Relaxed structures from a DFT study of one Pt atom on free-standing graphene with a divacancy whose 4 rim atoms each carry one H

They can include metastable forms and reference structures, such as a clean host or a free molecule. Learned potentials proposed many of the starting structures, and made any amorphous part.

A slab (C70H4Pt), relaxed in r2SCAN+rVV10:
75
Lattice="14.7285 0 0 -7.3642 12.7552 0 0 0 14" pbc="T T F"
H 13.7 0.114 5.7
H -6.718 11.952 6.024
C 5.432 12.348 5.959
C 5.463 10.975 6.112
C 11.649 0.342 6.255
C 4.257 10.256 6.273
C 3.043 10.976 6.328
C 6.753 6.016 6.44
C 5.519 6.717 6.42
C 7.98 6.723 6.431
C 3.058 8.144 6.444
C 5.511 8.126 6.357
C 7.972 8.14 6.406
C 4.276 8.844 6.36
C 6.735 8.815 6.357
C 1.82 10.269 6.432
C 6.713 10.251 6.351
C 3.052 12.394 6.352
C 9.199 0.352 6.458
C 9.214 1.765 6.47
C 11.681 1.757 6.502
C 7.987 2.476 6.506
C 10.456 2.466 6.501
C 7.984 3.893 6.497
C 10.445 3.892 6.54
C 6.758 4.599 6.495
C 9.217 4.599 6.501
C 4.29 6.018 6.5
C 9.211 6.016 6.484
C 3.064 6.727 6.516
C 10.435 6.728 6.527
C 1.828 8.857 6.473
C 9.208 8.857 6.507
C 0.599 10.984 6.513
C 7.958 10.96 6.45
C 0.606 12.4 6.517
C 6.75 0.356 6.583
C 6.758 1.774 6.57
C 5.534 2.486 6.635
C 5.53 3.897 6.57
C 4.298 4.607 6.591
C 11.666 4.605 6.574
C -3.069 6.023 6.564
C -0.616 6.032 6.643
C 1.84 6.027 6.612
C -1.844 6.738 6.596
C 0.607 6.737 6.607
C -4.298 8.149 6.557
C -1.849 8.154 6.595
C 0.602 8.152 6.552
C -3.079 8.865 6.61
C -0.623 8.861 6.582
C -5.515 10.267 6.593
C -0.627 10.28 6.588
C -1.834 3.901 6.68
C 3.078 3.912 6.725
C -0.611 4.613 6.731
C 1.847 4.62 6.731
C -3.084 10.285 6.693
C -1.848 10.991 6.669
C -1.839 12.406 6.67
C 4.309 0.368 6.799
C 4.308 1.784 6.778
C 12.906 2.48 6.762
C 0.62 3.919 6.841
C -4.309 10.994 6.777
C 3.089 2.505 6.865
C -4.28 12.428 6.98
C 1.887 1.81 7.146
C -0.612 1.862 7.123
C 0.614 2.522 7.093
C 1.956 0.435 7.314
H 14.093 0.824 7.423
H -6.279 12.683 7.707
Pt 7.093 10.887 8.3

A slab (C70H4Pt), relaxed in r2SCAN+rVV10:
75
Lattice="14.7285 0 0 -7.3642 12.7552 0 0 0 14" pbc="T T F"
H -6.761 11.93 5.702
H 13.701 0.165 6.023
C 7.968 10.886 5.961
C 6.763 10.227 6.114
C 7.974 8.131 6.331
C 6.744 8.823 6.275
C -5.538 10.267 6.259
C 5.511 10.948 6.349
C 5.514 6.728 6.447
C 7.974 6.719 6.434
C 3.048 8.146 6.423
C 5.511 8.133 6.361
C 4.272 8.844 6.358
C 9.198 8.848 6.355
C 1.824 8.864 6.442
C 4.257 10.248 6.355
C 1.822 10.28 6.43
C 3.053 10.982 6.404
C 5.502 12.38 6.446
C 4.284 6.026 6.518
C 6.747 6.02 6.475
C 9.203 6.018 6.514
C 3.056 6.733 6.503
C 10.426 6.733 6.52
C -4.305 8.151 6.462
C -1.859 8.163 6.511
C 0.594 8.161 6.499
C -3.089 8.87 6.474
C -0.631 8.869 6.5
C -3.103 10.296 6.505
C -0.635 10.29 6.503
C -4.329 11.003 6.505
C -1.862 10.999 6.542
C 0.594 10.993 6.483
C 0.599 12.409 6.524
C 3.056 12.411 6.502
C 6.74 0.362 6.562
C 9.196 0.36 6.552
C 11.639 0.365 6.588
C 6.747 1.78 6.594
C 9.207 1.774 6.605
C 5.522 2.491 6.643
C 7.976 2.484 6.592
C 5.521 3.902 6.608
C 7.975 3.899 6.58
C 4.29 4.614 6.615
C 6.749 4.605 6.552
C 9.206 4.605 6.588
C -3.077 6.032 6.586
C -0.624 6.044 6.64
C 1.831 6.034 6.595
C -1.853 6.747 6.574
C 0.599 6.746 6.575
C -1.855 12.414 6.574
C 4.286 0.37 6.681
C 4.291 1.786 6.733
C 10.439 2.48 6.689
C 3.068 3.917 6.734
C 10.432 3.903 6.667
C 1.839 4.63 6.729
C 11.654 4.618 6.671
C 11.666 1.774 6.772
C 3.074 2.504 6.843
C -1.845 3.923 6.8
C -0.619 4.631 6.781
C -4.315 12.425 6.764
C 0.615 3.935 6.868
C 12.893 2.514 6.978
C 1.909 0.409 7.126
C 1.867 1.8 7.095
C 0.614 2.547 7.147
C -0.612 1.919 7.313
H -6.343 12.625 7.426
H 14.114 0.91 7.704
Pt 5.868 11.597 8.298

A slab (C70H4Pt), relaxed in r2SCAN+rVV10:
75
Lattice="14.7285 0 0 -7.3642 12.7552 0 0 0 14" pbc="T T F"
H -6.718 11.91 5.201
H 13.716 0.137 5.301
C 7.988 10.871 5.482
C 6.762 10.224 5.557
C 5.504 10.956 5.58
C 5.459 12.347 5.558
C 6.753 8.82 5.769
C -5.527 10.248 5.798
C 4.292 10.245 5.784
C 11.676 0.323 5.885
C 5.525 8.117 5.867
C 7.984 8.121 5.857
C 4.296 8.829 5.87
C 9.21 8.829 5.889
C 3.073 10.961 5.884
C 3.077 12.376 5.94
C 9.216 0.334 6.019
C 9.225 1.749 6.034
C 6.762 5.999 5.993
C 9.215 5.998 6.021
C 5.529 6.709 5.978
C 7.987 6.703 5.954
C 10.443 6.711 6.037
C -4.29 8.128 5.993
C 3.073 8.129 5.982
C -3.07 8.843 6.01
C 1.843 8.841 6.002
C -3.081 10.271 6.03
C -0.613 10.261 6.046
C 1.842 10.254 5.965
C -4.306 10.98 6.028
C 0.617 10.965 6.018
C 0.623 12.384 6.032
C 6.763 0.338 6.067
C 11.694 1.749 6.132
C 6.768 1.754 6.085
C 7.998 2.458 6.055
C 10.462 2.455 6.082
C 5.537 3.878 6.128
C 7.993 3.877 6.055
C 10.45 3.875 6.115
C 6.765 4.584 6.056
C 9.22 4.583 6.063
C -3.06 6.007 6.105
C 4.303 6.007 6.077
C -1.836 6.719 6.123
C 3.077 6.715 6.079
C -1.842 8.135 6.061
C 0.615 8.136 6.072
C -0.61 8.844 6.059
C -1.842 10.974 6.068
C -1.832 12.387 6.091
C 4.31 0.343 6.197
C 5.542 2.466 6.153
C 4.306 4.589 6.17
C 11.672 4.588 6.162
C -0.606 6.011 6.212
C 1.848 6.013 6.186
C 0.619 6.719 6.161
C 4.313 1.76 6.252
C -1.841 3.883 6.335
C 3.089 3.891 6.31
C 1.852 4.606 6.334
C -4.287 12.395 6.274
C 3.098 2.477 6.386
C -0.6 4.6 6.367
C 12.876 2.474 6.455
C 0.632 3.919 6.501
C 1.935 0.38 6.64
C 1.9 1.759 6.643
C 0.649 2.509 6.86
H 14.068 0.768 7.026
C -0.65 1.844 6.97
H -6.307 12.596 6.954
Pt -0.037 2.476 8.799

A slab (C70H4Pt), relaxed in r2SCAN+rVV10:
75
Lattice="14.7285 0 0 -7.3642 12.7552 0 0 0 14" pbc="T T F"
H 7.895 11.657 5.712
H 13.662 0.094 6.134
H 1.176 0.362 6.13
C 7.946 10.925 6.508
C 5.417 12.331 6.473
C -5.511 10.239 6.647
C 5.468 10.946 6.645
C 6.711 10.22 6.69
C -4.29 10.994 6.707
C 11.647 0.329 6.794
C 9.209 8.845 6.811
C -3.074 10.283 6.821
C -4.29 8.14 6.888
C 7.975 8.135 6.908
C 6.734 8.835 6.911
C -3.072 8.856 6.874
C 4.264 10.252 6.902
C -1.846 10.988 6.948
C -4.282 12.418 6.889
C 3.053 12.386 6.94
C 9.2 0.348 7.034
C 1.828 0.417 6.995
C 9.208 1.761 7.04
C 11.672 1.758 6.988
C 10.45 2.465 7.026
C 11.663 4.605 7.041
C -3.067 6.023 7.011
C 9.209 6.014 7.024
C -1.843 6.737 7.036
C 7.979 6.726 7.027
C 10.435 6.726 6.973
C -1.847 8.151 6.974
C 4.281 8.843 7.049
C -0.62 8.858 7.019
C -0.622 10.275 7.005
C 1.824 10.267 7.039
C 0.602 10.979 7.042
C 3.049 10.971 6.954
C -1.842 12.399 7.04
C 4.29 0.351 7.081
C 6.749 0.352 7.097
C 7.983 2.472 7.114
C -1.836 3.906 7.113
C 7.984 3.892 7.13
C 10.443 3.891 7.054
C 9.213 4.6 7.073
C -0.616 6.035 7.141
C 6.754 6.019 7.138
C 3.06 8.146 7.142
C 5.51 8.133 7.053
C 0.604 8.152 7.102
C 1.831 8.856 7.099
C 0.607 12.397 7.062
C 6.755 1.768 7.153
C 5.525 2.476 7.245
C 12.898 2.485 7.177
C -0.614 4.619 7.202
C 6.757 4.601 7.193
C 0.609 6.737 7.171
C 3.068 6.735 7.235
C 5.521 6.727 7.16
C 4.301 1.772 7.261
C 0.616 3.93 7.315
C 5.529 3.895 7.278
C 1.846 4.625 7.339
C 4.301 4.61 7.33
C 1.84 6.033 7.258
C 4.294 6.025 7.255
C 1.857 1.804 7.401
C 0.613 2.519 7.427
C 3.079 2.49 7.413
C 3.076 3.912 7.406
C -0.616 1.865 7.49
H 14.125 0.835 7.862
Pt -6.584 11.943 8.288

A slab (C70H4Pt), relaxed in r2SCAN+rVV10:
75
Lattice="14.7285 0 0 -7.3642 12.7552 0 0 0 14" pbc="T T F"
H 8.159 11.329 5.39
H 5.734 12.729 5.387
C 7.948 10.977 6.413
C 5.532 12.372 6.41
C 6.684 10.183 6.46
C 5.476 10.88 6.458
C 6.723 8.805 6.672
C 4.263 10.226 6.669
C 5.501 8.111 6.815
C 7.975 8.132 6.822
C 4.273 8.82 6.814
C 3.053 10.973 6.818
C 11.682 0.353 6.903
C 9.201 8.876 6.926
C -5.536 10.294 6.909
C 3.085 12.407 6.921
C 6.754 6.018 7.039
C 5.521 6.712 7.002
C 7.985 6.733 6.974
C 3.051 8.139 6.999
C 1.833 8.859 7.035
C 1.837 10.282 6.971
C 9.222 0.353 7.089
C 9.217 6.022 7.087
C 3.067 6.734 7.15
C 10.433 6.739 7.121
C -4.306 8.164 7.091
C 0.605 10.994 7.088
C 0.618 12.405 7.124
C 6.753 0.361 7.209
C 11.698 1.736 7.203
C 6.763 1.78 7.237
C 9.229 1.768 7.156
C 7.995 2.483 7.19
C 10.462 2.463 7.207
C 7.993 3.895 7.172
C 10.453 3.892 7.217
C 6.764 4.607 7.163
C 9.225 4.603 7.158
C 11.673 4.614 7.238
C -3.065 6.03 7.201
C 4.297 6.024 7.152
C -1.841 6.748 7.23
C -1.848 8.166 7.188
C 0.607 8.162 7.159
C -3.085 8.877 7.159
C -0.625 8.871 7.171
C -3.099 10.293 7.215
C -0.628 10.292 7.161
C -4.347 11 7.212
C -1.858 10.999 7.225
C -1.842 12.417 7.248
C 5.542 2.493 7.327
C 5.539 3.908 7.273
C 4.31 4.622 7.3
C -0.614 6.046 7.318
C 1.846 6.045 7.296
C 0.613 6.752 7.266
C 4.296 0.377 7.373
C 12.919 2.492 7.447
C -1.823 3.91 7.362
C -0.604 4.633 7.441
Pt 7.287 12.624 7.408
C 4.313 1.794 7.451
C 3.09 3.937 7.47
C 1.863 4.645 7.467
C -4.303 12.435 7.457
C 3.103 2.527 7.599
C 0.635 3.952 7.593
C 1.926 0.428 7.845
C 1.899 1.848 7.848
C -0.595 1.884 7.838
C 0.648 2.57 7.845
H 13.968 1.028 8.609
H -6.099 12.613 8.613

A slab (C70H4Pt), relaxed in r2SCAN+rVV10:
75
Lattice="14.7285 0 0 -7.3642 12.7552 0 0 0 14" pbc="T T F"
Pt -5.706 10.397 5.327
H 13.665 0.143 6.909
C 7.971 10.901 6.982
H -6.792 11.978 6.96
C 6.717 10.226 7.204
C 5.429 12.356 7.235
C 5.482 10.96 7.292
C -5.496 10.275 7.389
C 6.735 8.847 7.482
C 11.663 0.336 7.608
C 5.514 8.138 7.644
C 7.98 8.142 7.593
C 9.207 8.836 7.586
C 4.275 10.256 7.561
C 7.981 6.728 7.73
C -4.297 8.145 7.746
C 4.283 8.845 7.663
C 3.06 10.974 7.682
C 3.064 12.39 7.719
C 9.21 0.349 7.829
C 9.218 1.765 7.84
C 6.756 6.021 7.791
C 9.21 6.02 7.8
C 5.523 6.73 7.778
C 10.435 6.729 7.81
C 3.061 8.144 7.797
C -3.076 8.863 7.797
C 1.834 8.857 7.826
C -3.084 10.292 7.841
C 1.832 10.27 7.792
C -4.3 11.008 7.801
C 6.758 0.357 7.917
C 6.762 1.773 7.929
C 11.684 1.759 7.851
C 7.993 2.477 7.881
C 10.459 2.467 7.86
C 7.988 3.896 7.869
C 10.446 3.893 7.892
C 6.761 4.606 7.872
C 9.216 4.601 7.855
C 11.665 4.608 7.916
C -3.067 6.026 7.879
C 4.298 6.026 7.884
C -1.844 6.737 7.903
C 3.068 6.732 7.888
C -1.852 8.158 7.863
C 0.605 8.153 7.89
C -0.62 8.862 7.884
C -0.621 10.28 7.89
C -1.846 10.992 7.913
C 0.61 10.983 7.858
C -1.836 12.407 7.941
C 0.616 12.4 7.871
C 4.308 0.362 8.034
C 5.537 2.486 7.993
C -1.837 3.906 8.02
C 5.533 3.899 7.952
C 4.303 4.609 7.976
C -0.616 6.032 7.978
C 1.84 6.027 7.976
C 0.61 6.736 7.952
C 4.308 1.779 8.082
C 12.9 2.485 8.092
C 3.08 3.906 8.083
C -0.611 4.615 8.067
C 1.845 4.617 8.079
C -4.292 12.412 8.078
C 3.085 2.493 8.169
C 0.62 3.915 8.159
C 1.915 0.391 8.386
C 1.87 1.776 8.359
C -0.614 1.859 8.41
C 0.609 2.507 8.361
H -6.344 12.6 8.633
H 14.088 0.816 8.673

A slab (C70H4Pt), relaxed in r2SCAN+rVV10:
75
Lattice="14.7285 0 0 -7.3642 12.7552 0 0 0 14" pbc="T T F"
H -6.693 11.904 5.097
H 13.689 0.128 5.17
C 5.431 12.35 5.443
C 5.479 10.961 5.524
C 6.738 10.248 5.584
C 7.974 10.939 5.586
C 4.268 10.252 5.733
C 11.652 0.337 5.755
C 4.275 8.84 5.848
C 6.734 8.849 5.806
C 3.051 10.971 5.81
C 3.053 12.388 5.84
C 9.198 0.347 5.936
C 5.506 8.134 5.871
C 7.969 8.148 5.916
C -5.538 10.28 5.922
C 1.823 10.264 5.907
C 6.749 0.353 6.019
C 6.751 1.77 6.044
C 9.207 1.763 5.961
C 11.672 1.759 5.993
C 7.981 2.474 6.007
C 10.448 2.466 5.998
C 7.977 3.894 6.027
C 6.749 4.601 6.039
C 9.206 4.6 6.037
C 4.284 6.014 6.049
C 6.745 6.019 5.995
C 9.2 6.019 6.029
C 3.058 6.722 6.046
C 5.511 6.724 5.973
C 7.97 6.727 5.98
C 10.425 6.731 6.049
C -4.305 8.149 6.04
C -1.855 8.149 6.045
C 0.598 8.145 6.03
C 3.053 8.137 5.951
C -3.082 8.856 6.029
C -0.625 8.855 6.027
C 1.825 8.85 5.958
C 9.193 8.855 5.978
C -3.085 10.282 6.047
C -0.625 10.273 6.011
C -1.848 10.987 6.047
C 0.602 10.978 5.963
C 0.606 12.396 5.97
C 5.524 2.481 6.124
C 5.521 3.893 6.1
C 10.435 3.891 6.054
C 4.287 4.595 6.13
C 11.654 4.606 6.087
C -3.077 6.024 6.074
C -0.622 6.024 6.143
C 1.831 6.016 6.134
C -1.851 6.731 6.086
C 0.602 6.727 6.107
C -4.296 10.993 6.095
C -1.842 12.4 6.056
C 4.304 0.361 6.178
C 4.298 1.774 6.231
C 12.888 2.483 6.248
C -1.849 3.903 6.184
C 3.064 3.887 6.245
C -0.619 4.605 6.236
C 3.067 2.468 6.348
C 0.611 3.903 6.342
C 1.835 4.606 6.25
C -4.276 12.408 6.323
C 1.852 1.752 6.611
C -0.633 1.857 6.585
C 0.598 2.495 6.569
C 1.947 0.359 6.781
H 14.088 0.813 6.866
Pt -6.655 11.914 7.661
H 0.557 0.095 8.903

A slab (C70H4Pt), relaxed in r2SCAN+rVV10:
75
Lattice="14.7285 0 0 -7.3642 12.7552 0 0 0 14" pbc="T T F"
Pt 7.437 10.271 5.213
H 13.696 0.152 7.035
C 8.042 10.906 7.042
H -6.676 11.982 6.987
C 6.742 10.24 7.149
C 5.49 10.99 7.359
C 5.454 12.369 7.354
C 6.759 8.831 7.515
C -5.485 10.277 7.562
C 4.292 10.273 7.622
C 11.677 0.356 7.721
C 5.539 8.146 7.686
C 7.991 8.151 7.654
C 4.301 8.86 7.707
C 9.232 8.868 7.686
C 5.543 6.739 7.839
C 7.996 6.741 7.812
C 3.077 10.99 7.754
C 3.08 12.408 7.804
C 9.222 0.364 7.915
C 9.232 1.778 7.941
C 4.314 6.036 7.949
C 6.772 6.033 7.866
C 9.226 6.032 7.901
C 10.45 6.744 7.919
C -4.282 8.163 7.862
C 3.084 8.162 7.852
C -3.06 8.876 7.909
C 1.854 8.873 7.893
C -3.072 10.296 7.94
C 1.849 10.285 7.861
C -4.304 11.002 7.887
C 0.623 10.997 7.93
C 0.628 12.413 7.945
C 6.768 0.367 7.985
C 6.774 1.786 8.001
C 11.697 1.771 7.97
C 8.004 2.49 7.97
C 10.472 2.48 7.976
C 5.548 3.91 8.026
C 8.001 3.907 7.963
C 10.46 3.907 8.004
C 4.317 4.623 8.046
C 6.776 4.615 7.955
C 9.232 4.616 7.96
C 11.681 4.623 8.023
C -3.053 6.04 7.986
C 1.862 6.043 8.05
C 3.088 6.745 7.95
C -1.825 6.753 8.004
C 0.628 6.752 8.033
C -1.829 8.168 7.963
C 0.625 8.167 7.969
C -0.602 8.875 7.969
C -0.607 10.293 7.966
C -1.835 11.002 7.987
C -1.826 12.418 8
C 4.314 0.375 8.08
C 4.318 1.79 8.138
C 5.549 2.497 8.059
C -1.819 3.921 8.122
C -0.596 6.048 8.07
C -4.286 12.428 8.132
C 3.098 2.506 8.237
C 12.918 2.501 8.202
C 0.637 3.931 8.249
C 3.095 3.922 8.156
C -0.593 4.63 8.161
C 1.865 4.634 8.158
C 1.886 1.794 8.435
C 1.931 0.403 8.456
C -0.598 1.876 8.516
C 0.628 2.526 8.453
H -6.327 12.613 8.712
H 14.108 0.835 8.787
